Relaxed structures from a DFT study of an adlayer of (CH3)3CN on Mo(321)

They can include metastable forms and reference structures, such as a clean host or a free molecule. Learned potentials proposed many of the starting structures, and made any amorphous part.

A slab (C12H27Mo66N3), relaxed in rev-vdW-DF2 with the first 30 atoms held:
108
Lattice="9.9571 0 0 -1.9914 11.1768 0 0 0 27.5" pbc="T T F"
Mo 0 0 6
Mo 7.966 1.863 6
Mo 5.974 3.726 6
Mo 3.983 5.588 6
Mo 1.991 7.451 6
Mo 0 9.314 6
Mo 2.987 0.532 6.841
Mo 0.996 2.395 6.841
Mo 8.961 4.258 6.841
Mo 6.97 6.121 6.841
Mo 4.978 7.983 6.841
Mo 2.987 9.846 6.841
Mo 5.974 1.065 7.683
Mo 3.983 2.927 7.683
Mo 1.991 4.79 7.683
Mo 0 6.653 7.683
Mo 7.966 8.516 7.683
Mo 5.974 10.379 7.683
Mo 8.961 1.597 8.525
Mo 6.97 3.46 8.525
Mo 4.978 5.322 8.525
Mo 2.987 7.185 8.525
Mo 0.996 9.048 8.525
Mo -0.996 10.911 8.525
Mo 3.983 0.266 9.366
Mo 1.991 2.129 9.366
Mo 0 3.992 9.366
Mo 7.966 5.854 9.366
Mo 5.974 7.717 9.366
Mo 3.983 9.58 9.366
Mo 6.985 0.797 10.212
Mo 5.001 2.667 10.216
Mo 3.004 4.513 10.224
Mo 1.019 6.384 10.221
Mo -0.972 8.244 10.228
Mo 6.988 10.108 10.213
Mo 0.036 1.304 11.04
Mo 6.004 5.026 11.048
Mo 7.99 3.17 11.076
Mo 4.019 6.892 11.066
Mo 2.033 8.762 11.068
Mo 0.022 10.624 11.072
Mo 4.993 0.005 11.845
Mo 3.013 1.849 11.918
Mo 1.011 3.706 11.901
Mo -0.985 5.578 11.915
Mo 6.972 7.438 11.896
Mo 5.003 9.322 11.914
Mo 7.999 0.495 12.746
Mo 6.027 2.364 12.769
Mo 4.012 4.221 12.782
Mo 2.04 6.111 12.762
Mo 0.015 7.941 12.79
Mo 8.027 9.857 12.776
Mo 8.974 2.87 13.451
Mo 6.93 4.813 13.548
Mo 4.96 6.652 13.458
Mo 2.989 8.53 13.47
Mo 1.041 10.334 13.454
Mo 1.002 1.08 13.577
Mo 3.972 1.488 14.236
Mo -0.086 5.243 14.24
Mo 1.894 3.53 14.266
Mo 7.859 7.28 14.269
Mo 5.957 9.042 14.327
Mo 3.951 10.919 14.336
N 2.165 1.746 15.301
N 8.051 5.473 15.287
N 4.977 9.982 15.78
H 6.594 3.262 16.182
H 8.349 3.015 16.311
H -0.532 10.475 16.328
H 5.575 5.464 16.478
H -0.171 1.244 16.567
H 1.214 10.739 16.563
C 1.993 1.374 16.73
C 7.494 3.555 16.748
C 7.71 5.071 16.677
C 0.212 11.041 16.914
H 0.433 2.835 17.097
C 6.417 5.763 17.125
H 6.521 6.856 17.062
C 0.584 1.75 17.192
H 4.048 1.963 17.201
H 4.386 7.803 17.223
H 2.988 8.901 17.231
C 4.912 9.924 17.244
H -0.145 5.027 17.272
H 5.295 0.2 17.395
H 2.845 3.253 17.439
H 6.799 8.832 17.394
H 6.931 0.91 17.475
C 3.023 2.171 17.55
H -0.95 6.593 17.546
C 8.868 5.501 17.592
C 4.001 8.746 17.635
H 6.957 10.592 17.564
C 6.314 0.055 17.786
H 7.373 3.228 17.794
C 6.325 9.73 17.816
H 0.115 10.755 17.974
H 0.422 1.467 18.245
H 6.173 5.497 18.166
H 2.963 1.914 18.619
H 8.674 5.215 18.638
H 3.935 8.655 18.731
H 6.26 0.039 18.886
H 6.292 9.625 18.912

A slab (C12H27Mo66N3), relaxed in rev-vdW-DF2 with the first 30 atoms held:
108
Lattice="9.9571 0 0 -1.9914 11.1768 0 0 0 27.5" pbc="T T F"
Mo 0 0 6
Mo 7.966 1.863 6
Mo 5.974 3.726 6
Mo 3.983 5.588 6
Mo 1.991 7.451 6
Mo 0 9.314 6
Mo 2.987 0.532 6.841
Mo 0.996 2.395 6.841
Mo 8.961 4.258 6.841
Mo 6.97 6.121 6.841
Mo 4.978 7.983 6.841
Mo 2.987 9.846 6.841
Mo 5.974 1.065 7.683
Mo 3.983 2.927 7.683
Mo 1.991 4.79 7.683
Mo 0 6.653 7.683
Mo 7.966 8.516 7.683
Mo 5.974 10.379 7.683
Mo 8.961 1.597 8.525
Mo 6.97 3.46 8.525
Mo 4.978 5.322 8.525
Mo 2.987 7.185 8.525
Mo 0.996 9.048 8.525
Mo -0.996 10.911 8.525
Mo 3.983 0.266 9.366
Mo 1.991 2.129 9.366
Mo 0 3.992 9.366
Mo 7.966 5.854 9.366
Mo 5.974 7.717 9.366
Mo 3.983 9.58 9.366
Mo 6.987 0.786 10.219
Mo 5.002 2.656 10.218
Mo 3.005 4.512 10.219
Mo 1.019 6.381 10.218
Mo -0.978 8.237 10.219
Mo 6.993 10.107 10.218
Mo 0.031 1.305 11.042
Mo 6.005 5.031 11.041
Mo 2.023 8.756 11.041
Mo 7.99 3.172 11.078
Mo 4.007 6.898 11.078
Mo 0.025 10.623 11.078
Mo 3.015 1.844 11.91
Mo 1.017 3.697 11.899
Mo -0.968 5.569 11.91
Mo 6.991 7.423 11.899
Mo 5.007 9.295 11.91
Mo 3.009 11.148 11.899
Mo 8.005 0.493 12.784
Mo 6.051 2.396 12.761
Mo 4.022 4.218 12.783
Mo 2.068 6.122 12.761
Mo 0.04 7.944 12.784
Mo 8.042 9.848 12.761
Mo 8.975 2.859 13.471
Mo 4.992 6.585 13.471
Mo 1.009 10.31 13.471
Mo 0.979 1.093 13.58
Mo 6.953 4.818 13.579
Mo 2.97 8.544 13.58
Mo 3.951 1.536 14.216
Mo -0.032 5.261 14.217
Mo 5.942 8.986 14.217
Mo 1.908 3.536 14.267
Mo 7.882 7.261 14.267
Mo 3.899 10.987 14.267
N 2.138 1.714 15.29
N 8.111 5.438 15.29
N 4.129 9.164 15.29
H 8.616 2.952 16.074
H 4.633 6.678 16.075
H 0.652 10.406 16.076
H 6.851 3.147 16.215
H 2.868 6.874 16.218
H -1.113 10.601 16.22
C 2.014 1.223 16.689
C 7.814 3.423 16.673
C 7.986 4.946 16.688
C 3.832 7.15 16.674
C 4.004 8.673 16.689
C -0.149 10.877 16.675
H -0.125 1.502 16.866
H 5.846 5.223 16.862
H 1.865 8.951 16.863
H 4.188 1.25 16.96
H 0.202 4.973 16.962
H 6.178 8.699 16.963
H 2.821 10.379 17.35
C 0.791 1.831 17.374
H 0.833 2.929 17.351
C 6.761 5.553 17.372
H 6.802 6.651 17.35
C 2.78 9.28 17.373
C 3.281 1.643 17.455
H 3.362 2.742 17.48
C -0.706 5.365 17.456
H -0.625 6.464 17.483
C 5.269 9.092 17.456
H 5.351 10.191 17.482
H 7.86 3 17.69
H 3.879 6.728 17.692
H -0.101 10.455 17.693
H 0.74 1.507 18.427
H 6.709 5.228 18.424
H 2.728 8.957 18.425
H 3.265 1.267 18.49
H -0.723 4.987 18.491
H 5.252 8.715 18.491

A slab (C12H27Mo66N3), relaxed in rev-vdW-DF2 with the first 30 atoms held:
108
Lattice="9.9571 0 0 -1.9914 11.1768 0 0 0 27.5" pbc="T T F"
Mo 0 0 6
Mo 7.966 1.863 6
Mo 5.974 3.726 6
Mo 3.983 5.588 6
Mo 1.991 7.451 6
Mo 0 9.314 6
Mo 2.987 0.532 6.841
Mo 0.996 2.395 6.841
Mo 8.961 4.258 6.841
Mo 6.97 6.121 6.841
Mo 4.978 7.983 6.841
Mo 2.987 9.846 6.841
Mo 5.974 1.065 7.683
Mo 3.983 2.927 7.683
Mo 1.991 4.79 7.683
Mo 0 6.653 7.683
Mo 7.966 8.516 7.683
Mo 5.974 10.379 7.683
Mo 8.961 1.597 8.525
Mo 6.97 3.46 8.525
Mo 4.978 5.322 8.525
Mo 2.987 7.185 8.525
Mo 0.996 9.048 8.525
Mo -0.996 10.911 8.525
Mo 3.983 0.266 9.366
Mo 1.991 2.129 9.366
Mo 0 3.992 9.366
Mo 7.966 5.854 9.366
Mo 5.974 7.717 9.366
Mo 3.983 9.58 9.366
Mo 6.988 0.786 10.219
Mo 5.002 2.655 10.217
Mo 3.004 4.511 10.218
Mo 1.018 6.381 10.218
Mo -0.979 8.237 10.219
Mo 6.993 10.107 10.218
Mo 0.032 1.305 11.043
Mo 6.005 5.03 11.04
Mo 2.022 8.757 11.04
Mo 7.99 3.171 11.078
Mo 4.007 6.898 11.077
Mo 0.024 10.624 11.079
Mo 3.015 1.844 11.91
Mo 1.016 3.697 11.899
Mo -0.969 5.569 11.909
Mo 6.99 7.423 11.899
Mo 5.007 9.295 11.91
Mo 3.009 11.148 11.898
Mo 8.006 0.492 12.785
Mo 6.049 2.395 12.76
Mo 4.021 4.219 12.781
Mo 2.066 6.123 12.758
Mo 0.038 7.944 12.784
Mo 8.042 9.848 12.763
Mo 8.975 2.858 13.473
Mo 4.99 6.585 13.47
Mo 1.009 10.312 13.469
Mo 0.981 1.094 13.586
Mo 6.95 4.817 13.574
Mo 2.968 8.543 13.576
Mo 3.952 1.535 14.216
Mo -0.037 5.262 14.217
Mo 5.94 8.985 14.218
Mo 1.908 3.541 14.266
Mo 7.878 7.26 14.268
Mo 3.899 10.983 14.267
N 2.144 1.726 15.295
N 8.104 5.433 15.287
N 4.126 9.157 15.289
H 8.664 2.962 16.064
H 4.616 6.666 16.059
H 0.592 10.407 16.104
H 6.89 3.097 16.177
H 2.849 6.859 16.188
H -1.159 10.673 16.278
C 2.044 1.256 16.702
C 7.836 3.402 16.652
C 7.958 4.93 16.679
C 3.809 7.133 16.654
C 3.98 8.656 16.682
C -0.176 10.917 16.713
H 5.806 5.14 16.791
H 1.838 8.939 16.814
H 4.226 1.211 16.91
H -0.076 1.61 16.948
H 0.163 5.025 17.011
H 6.148 8.677 16.994
C 6.695 5.49 17.333
H 6.704 6.589 17.326
C 2.743 9.256 17.35
H 2.789 10.354 17.347
C 3.346 1.638 17.427
C 0.867 1.918 17.417
H 3.466 2.734 17.439
H 0.944 3.015 17.37
C -0.769 5.385 17.482
H -0.724 6.485 17.515
C 5.232 9.069 17.473
H 5.316 10.168 17.504
H 7.88 2.974 17.667
H 3.848 6.702 17.669
H -0.126 10.508 17.735
H 6.621 5.15 18.379
H 2.666 8.914 18.395
H 3.35 1.271 18.465
H 0.842 1.617 18.476
H -0.802 5.002 18.515
H 5.196 8.689 18.506

A slab (C16H36Mo66N4), relaxed in rev-vdW-DF2 with the first 30 atoms held:
122
Lattice="9.9571 0 0 -1.9914 11.1768 0 0 0 27.5" pbc="T T F"
Mo 0 0 6
Mo 7.966 1.863 6
Mo 5.974 3.726 6
Mo 3.983 5.588 6
Mo 1.991 7.451 6
Mo 0 9.314 6
Mo 2.987 0.532 6.841
Mo 0.996 2.395 6.841
Mo 8.961 4.258 6.841
Mo 6.97 6.121 6.841
Mo 4.978 7.983 6.841
Mo 2.987 9.846 6.841
Mo 5.974 1.065 7.683
Mo 3.983 2.927 7.683
Mo 1.991 4.79 7.683
Mo 0 6.653 7.683
Mo 7.966 8.516 7.683
Mo 5.974 10.379 7.683
Mo 8.961 1.597 8.525
Mo 6.97 3.46 8.525
Mo 4.978 5.322 8.525
Mo 2.987 7.185 8.525
Mo 0.996 9.048 8.525
Mo -0.996 10.911 8.525
Mo 3.983 0.266 9.366
Mo 1.991 2.129 9.366
Mo 0 3.992 9.366
Mo 7.966 5.854 9.366
Mo 5.974 7.717 9.366
Mo 3.983 9.58 9.366
Mo 6.978 0.794 10.234
Mo 5.006 2.646 10.224
Mo 3.016 4.515 10.235
Mo 1.018 6.382 10.212
Mo -0.978 8.256 10.202
Mo 6.994 10.122 10.207
Mo 0.038 1.308 11.044
Mo 2.033 8.76 11.034
Mo 7.995 3.154 11.058
Mo 6.008 5.017 11.064
Mo 4.008 6.892 11.061
Mo 0.039 10.628 11.087
Mo 6.982 7.456 11.822
Mo 2.999 1.857 11.937
Mo 0.983 3.711 11.894
Mo -0.973 5.605 11.894
Mo 5.005 9.298 11.906
Mo 3.012 11.164 11.96
Mo 0.036 7.951 12.73
Mo 8.03 0.456 12.757
Mo 6.006 2.388 12.847
Mo 3.965 4.213 12.785
Mo 2.033 6.147 12.769
Mo 8.037 9.807 12.755
Mo 8.943 2.927 13.447
Mo 6.977 4.846 13.424
Mo 5.021 6.607 13.45
Mo 2.996 8.514 13.543
Mo 1.041 10.319 13.466
Mo 0.925 1.073 13.553
Mo 6 8.94 14.205
Mo 1.838 3.561 14.274
Mo -0.007 5.355 14.328
Mo 7.948 7.181 14.328
Mo 3.75 1.551 14.38
Mo 3.964 10.983 14.364
N 5.705 1.778 14.912
N 4.2 9.122 15.265
N 1.989 1.755 15.355
H 8.218 2.314 15.421
H 7.531 4.025 15.586
N -0.906 6.37 15.797
H 5.118 4.235 15.94
H 3.154 6.625 15.86
H 9.441 0.891 16.001
C 7.578 3.009 16.022
H 4.951 6.614 15.952
H -1.422 10.668 16.045
C 6.203 2.373 16.193
C 4.02 6.959 16.456
C 0.293 0.417 16.576
C 4.05 8.487 16.612
H 1.91 8.762 16.59
C 1.505 1.344 16.707
C 5.233 3.444 16.7
H -0.062 8.696 16.759
H 0.965 10.927 16.844
H 7.128 0.538 16.867
H 4.235 3.023 16.9
H 0.358 3.17 16.912
H 8.087 3.127 16.992
H 6.182 8.536 17.019
H 8.144 8.628 16.991
C 6.361 1.247 17.22
H 1.351 6.497 17.232
C -0.814 6.709 17.224
C 2.753 8.948 17.27
H 5.419 0.704 17.359
H 3.985 6.458 17.438
C -0.855 8.238 17.364
C 2.598 0.587 17.459
C 1.119 2.609 17.476
H 6.999 6.391 17.501
C 5.245 8.853 17.504
H 2.791 10.02 17.492
H 9.859 0.143 17.57
H 1.993 3.266 17.613
H 5.613 3.895 17.631
H 3.446 1.244 17.696
H 5.3 9.932 17.691
H 0.478 5.071 17.834
C 0.488 6.167 17.825
H 8.008 5.005 17.985
C 7.946 6.102 17.979
H 6.686 1.642 18.197
H 2.575 8.408 18.213
H 2.209 0.179 18.407
H -0.735 8.55 18.415
H 0.713 2.359 18.471
H 5.174 8.337 18.475
H 0.616 6.52 18.861
H 7.936 6.452 19.024

A slab (C16H36Mo66N4), relaxed in rev-vdW-DF2 with the first 30 atoms held:
122
Lattice="9.9571 0 0 -1.9914 11.1768 0 0 0 27.5" pbc="T T F"
Mo 0 0 6
Mo 7.966 1.863 6
Mo 5.974 3.726 6
Mo 3.983 5.588 6
Mo 1.991 7.451 6
Mo 0 9.314 6
Mo 2.987 0.532 6.841
Mo 0.996 2.395 6.841
Mo 8.961 4.258 6.841
Mo 6.97 6.121 6.841
Mo 4.978 7.983 6.841
Mo 2.987 9.846 6.841
Mo 5.974 1.065 7.683
Mo 3.983 2.927 7.683
Mo 1.991 4.79 7.683
Mo 0 6.653 7.683
Mo 7.966 8.516 7.683
Mo 5.974 10.379 7.683
Mo 8.961 1.597 8.525
Mo 6.97 3.46 8.525
Mo 4.978 5.322 8.525
Mo 2.987 7.185 8.525
Mo 0.996 9.048 8.525
Mo -0.996 10.911 8.525
Mo 3.983 0.266 9.366
Mo 1.991 2.129 9.366
Mo 0 3.992 9.366
Mo 7.966 5.854 9.366
Mo 5.974 7.717 9.366
Mo 3.983 9.58 9.366
Mo 6.99 0.79 10.232
Mo 4.998 2.661 10.205
Mo 2.999 4.527 10.205
Mo 1.017 6.399 10.205
Mo -0.985 8.252 10.229
Mo 6.994 10.1 10.21
Mo 6.012 5.03 11.026
Mo 0.035 1.303 11.066
Mo 7.989 3.175 11.068
Mo 4.008 6.906 11.072
Mo 2.03 8.766 11.07
Mo 0.035 10.623 11.097
Mo 1.014 3.735 11.822
Mo 3.015 1.863 11.916
Mo -0.978 5.571 11.904
Mo 6.997 7.419 11.883
Mo 5.003 9.308 11.915
Mo 2.996 11.173 11.885
Mo 4.033 4.226 12.722
Mo 7.974 0.504 12.765
Mo 6.027 2.41 12.773
Mo 2.062 6.085 12.767
Mo 0.046 7.885 12.76
Mo 8.007 9.823 12.84
Mo 5.018 6.592 13.432
Mo 0.986 1.159 13.523
Mo 9.006 2.88 13.454
Mo 0.943 10.36 13.537
Mo 6.986 4.809 13.604
Mo 2.925 8.547 13.586
Mo 0.033 5.2 14.21
Mo 5.824 8.935 14.238
Mo 3.992 1.633 14.338
Mo 1.985 3.472 14.326
Mo 7.903 7.206 14.285
Mo 3.835 11.027 14.258
N -0.912 10.545 14.563
N 8.195 5.401 15.318
N 4.106 9.266 15.33
N 3.153 2.734 15.79
H -0.456 8.241 15.804
H 6.648 10.687 15.89
H 7.657 8.442 16
C -1.155 10.3 16.011
H 7.379 2.983 16.191
H 9.16 3.021 16.237
H 9.611 0.921 16.326
H 4.224 5.064 16.286
H 2.645 7.181 16.256
H 1.67 8.655 16.325
C -1.271 8.801 16.309
H 0.96 10.395 16.481
C 7.53 11.012 16.477
H 2.098 0.755 16.641
C 8.244 3.388 16.741
C 8.237 4.921 16.729
H 2.514 5.183 16.718
C 3.786 8.956 16.749
H 0.455 5.087 16.829
H 5.109 7.243 16.78
C 2.502 8.123 16.805
C 0.021 10.855 16.815
H 5.518 2.835 17.03
C 3.482 4.777 17.047
H 6.105 5.176 17.007
H 2.86 10.904 17.03
C 3.389 3.249 17.149
C -0.431 5.432 17.394
H -0.407 6.529 17.428
C 4.921 8.146 17.375
H -1.219 8.595 17.389
H 5.848 8.739 17.42
C 7.038 5.453 17.509
C 3.626 10.277 17.509
H 4.573 10.842 17.509
H 7.341 10.812 17.546
H 1.254 3.102 17.616
H 7.085 6.548 17.581
C 4.684 2.671 17.724
H 8.235 2.989 17.769
H 2.221 7.887 17.846
H 4.581 1.59 17.89
H -0.107 10.661 17.893
H 3.742 5.234 18.015
C 2.221 2.904 18.099
H 2.246 1.851 18.406
H -0.339 5.046 18.422
H 4.666 7.839 18.403
H 7.023 5.04 18.531
H 3.327 10.102 18.556
H 4.93 3.144 18.689
H 2.288 3.522 19.009

A slab (C16H36Mo66N4), relaxed in rev-vdW-DF2 with the first 30 atoms held:
122
Lattice="9.9571 0 0 -1.9914 11.1768 0 0 0 27.5" pbc="T T F"
Mo 0 0 6
Mo 7.966 1.863 6
Mo 5.974 3.726 6
Mo 3.983 5.588 6
Mo 1.991 7.451 6
Mo 0 9.314 6
Mo 2.987 0.532 6.841
Mo 0.996 2.395 6.841
Mo 8.961 4.258 6.841
Mo 6.97 6.121 6.841
Mo 4.978 7.983 6.841
Mo 2.987 9.846 6.841
Mo 5.974 1.065 7.683
Mo 3.983 2.927 7.683
Mo 1.991 4.79 7.683
Mo 0 6.653 7.683
Mo 7.966 8.516 7.683
Mo 5.974 10.379 7.683
Mo 8.961 1.597 8.525
Mo 6.97 3.46 8.525
Mo 4.978 5.322 8.525
Mo 2.987 7.185 8.525
Mo 0.996 9.048 8.525
Mo -0.996 10.911 8.525
Mo 3.983 0.266 9.366
Mo 1.991 2.129 9.366
Mo 0 3.992 9.366
Mo 7.966 5.854 9.366
Mo 5.974 7.717 9.366
Mo 3.983 9.58 9.366
Mo 6.981 0.796 10.232
Mo 5.004 2.646 10.222
Mo 3.013 4.517 10.241
Mo 1.018 6.381 10.215
Mo -0.974 8.251 10.204
Mo 6.996 10.118 10.203
Mo 0.046 1.302 11.041
Mo 2.039 8.756 11.041
Mo 7.994 3.164 11.058
Mo 6.007 5.019 11.056
Mo 4.006 6.896 11.06
Mo 0.044 10.627 11.088
Mo 6.988 7.447 11.821
Mo 2.996 1.86 11.934
Mo 0.98 3.707 11.896
Mo -0.977 5.605 11.902
Mo 5.004 9.3 11.902
Mo 3.011 11.168 11.964
Mo 8.021 0.47 12.733
Mo 0.042 7.953 12.741
Mo 8.031 9.799 12.738
Mo 6.013 2.403 12.844
Mo 3.967 4.215 12.778
Mo 2.031 6.142 12.787
Mo 8.954 2.931 13.428
Mo 5.018 6.63 13.419
Mo 6.982 4.829 13.452
Mo 1.054 10.319 13.467
Mo 0.915 1.061 13.556
Mo 3.007 8.523 13.565
Mo 5.996 8.947 14.199
Mo 1.822 3.549 14.286
Mo -0.033 5.331 14.343
Mo 7.963 7.196 14.334
Mo 3.745 1.568 14.383
Mo 3.963 11.034 14.357
N 5.683 1.826 14.925
N 4.229 9.205 15.279
N 2.026 1.759 15.391
H 9.552 0.755 15.513
H 5.047 4.316 15.603
H 6.878 4.482 15.581
H 8.249 2.531 15.72
N -0.889 6.386 15.803
H -1.319 10.548 15.864
H 3.536 6.684 16.047
C 5.99 4.027 16.09
C 6.127 2.51 16.181
C 0.271 0.311 16.274
H 5.292 6.89 16.311
H 7.671 1.037 16.511
C 7.56 2.13 16.494
H 1.969 8.76 16.608
C 1.409 1.254 16.658
C 4.291 7.167 16.691
C 4.13 8.695 16.679
H -0.097 8.72 16.79
H 0.22 3.067 16.868
H 1.505 6.623 16.95
H 0.921 10.898 16.875
H 9.601 0.06 17.145
H 6.018 4.481 17.093
H 6.234 9.088 17.082
H 4.205 2.403 17.166
C -0.649 6.665 17.223
H 8.157 8.506 17.241
C 5.234 2.056 17.338
C 2.782 9.086 17.272
H 5.23 0.96 17.421
H 2.724 10.177 17.371
C 2.366 0.424 17.516
C 0.914 2.456 17.463
H 7.877 2.542 17.465
H 0.82 5.093 17.533
C -0.775 8.174 17.46
C 5.25 9.319 17.523
C 0.753 6.185 17.617
H 5.141 10.414 17.569
H 4.187 6.767 17.713
H 1.769 3.087 17.752
H 7.249 6.277 17.822
H 8.319 4.847 17.906
H 3.079 1.039 18.073
C 8.262 5.933 18.078
H -0.205 11.016 18.247
H 5.587 2.481 18.291
H 2.634 8.639 18.267
H 0.403 2.126 18.383
H -0.537 8.438 18.503
H 5.232 8.924 18.551
H 0.99 6.47 18.656
H 8.438 6.127 19.148

A slab (C16H36Mo66N4), relaxed in rev-vdW-DF2 with the first 30 atoms held:
122
Lattice="9.9571 0 0 -1.9914 11.1768 0 0 0 27.5" pbc="T T F"
Mo 0 0 6
Mo 7.966 1.863 6
Mo 5.974 3.726 6
Mo 3.983 5.588 6
Mo 1.991 7.451 6
Mo 0 9.314 6
Mo 2.987 0.532 6.841
Mo 0.996 2.395 6.841
Mo 8.961 4.258 6.841
Mo 6.97 6.121 6.841
Mo 4.978 7.983 6.841
Mo 2.987 9.846 6.841
Mo 5.974 1.065 7.683
Mo 3.983 2.927 7.683
Mo 1.991 4.79 7.683
Mo 0 6.653 7.683
Mo 7.966 8.516 7.683
Mo 5.974 10.379 7.683
Mo 8.961 1.597 8.525
Mo 6.97 3.46 8.525
Mo 4.978 5.322 8.525
Mo 2.987 7.185 8.525
Mo 0.996 9.048 8.525
Mo -0.996 10.911 8.525
Mo 3.983 0.266 9.366
Mo 1.991 2.129 9.366
Mo 0 3.992 9.366
Mo 7.966 5.854 9.366
Mo 5.974 7.717 9.366
Mo 3.983 9.58 9.366
Mo 6.99 0.808 10.206
Mo 4.987 2.674 10.206
Mo 2.999 4.527 10.209
Mo 1.005 6.405 10.236
Mo -0.973 8.235 10.217
Mo 6.986 10.108 10.226
Mo 6 5.034 11.038
Mo 0.051 1.309 11.056
Mo 7.982 3.174 11.059
Mo 4.017 6.909 11.074
Mo 2.029 8.765 11.093
Mo 0.033 10.605 11.064
Mo 1.001 3.725 11.845
Mo 4.988 0.01 11.86
Mo 3.013 1.884 11.908
Mo 8.958 5.581 11.927
Mo 6.988 7.44 11.885
Mo 5.004 9.337 11.891
Mo 7.968 0.507 12.749
Mo 4.004 4.236 12.742
Mo 2.015 6.014 12.747
Mo 6.018 2.36 12.762
Mo 7.996 9.837 12.753
Mo 0.023 7.949 12.895
Mo 8.994 2.883 13.433
Mo 4.95 6.663 13.444
Mo 1.007 1.07 13.456
Mo 6.932 4.805 13.541
Mo 2.946 8.526 13.511
Mo 1.033 10.483 13.513
Mo 4.014 1.599 14.348
Mo 1.94 3.442 14.342
Mo -0.079 5.15 14.257
Mo 7.821 7.22 14.308
Mo 5.924 9.027 14.291
Mo 3.992 10.966 14.362
N 1.135 8.693 14.559
N 8.037 5.414 15.322
N 2.997 2.578 15.789
H -1.007 9.353 15.834
N 5.196 10.172 15.756
H 7.269 2.857 15.977
H 1.235 6.364 15.97
C 0.977 8.53 16.032
H 5.514 4.635 16.142
H -0.961 7.553 16.125
H 2.725 7.255 16.3
C -0.509 8.54 16.378
H 1.182 10.662 16.441
H 7.721 10.667 16.421
H 8.936 3.189 16.528
C 1.642 7.243 16.51
H 2.706 9.742 16.532
H 8.783 0.971 16.648
C 7.871 3.396 16.73
C 7.618 4.904 16.661
H 5.91 6.258 16.759
C 1.631 9.706 16.762
C 6.125 5.185 16.879
H 1.653 4.509 17.137
C 5.683 10.353 17.133
C 6.987 11.156 17.073
H 0.746 2.24 17.245
C 2.866 2.718 17.247
H 3.403 4.838 17.21
H 6.669 8.411 17.174
H 1.802 0.824 17.446
H 6.418 0.9 17.488
H -0.679 8.666 17.46
H 5.02 2.73 17.55
C 2.603 4.19 17.594
H -0.451 5.478 17.604
H 1.482 7.094 17.59
C 1.669 1.88 17.719
H 7.625 2.998 17.728
H 4.249 1.141 17.77
C 8.424 5.575 17.784
H 4.997 8.39 17.793
C 5.93 8.975 17.766
C 4.132 2.217 17.942
H 5.818 4.876 17.891
H 8.174 6.639 17.883
H 1.503 9.602 17.852
C 4.687 11.137 17.99
H 9.409 0.097 18.08
H 3.768 10.565 18.171
H 2.522 4.33 18.685
H 8.194 5.087 18.744
H 1.554 1.948 18.814
H 6.31 9.079 18.795
H 7.125 0.202 18.968
H 4.077 2.388 19.03
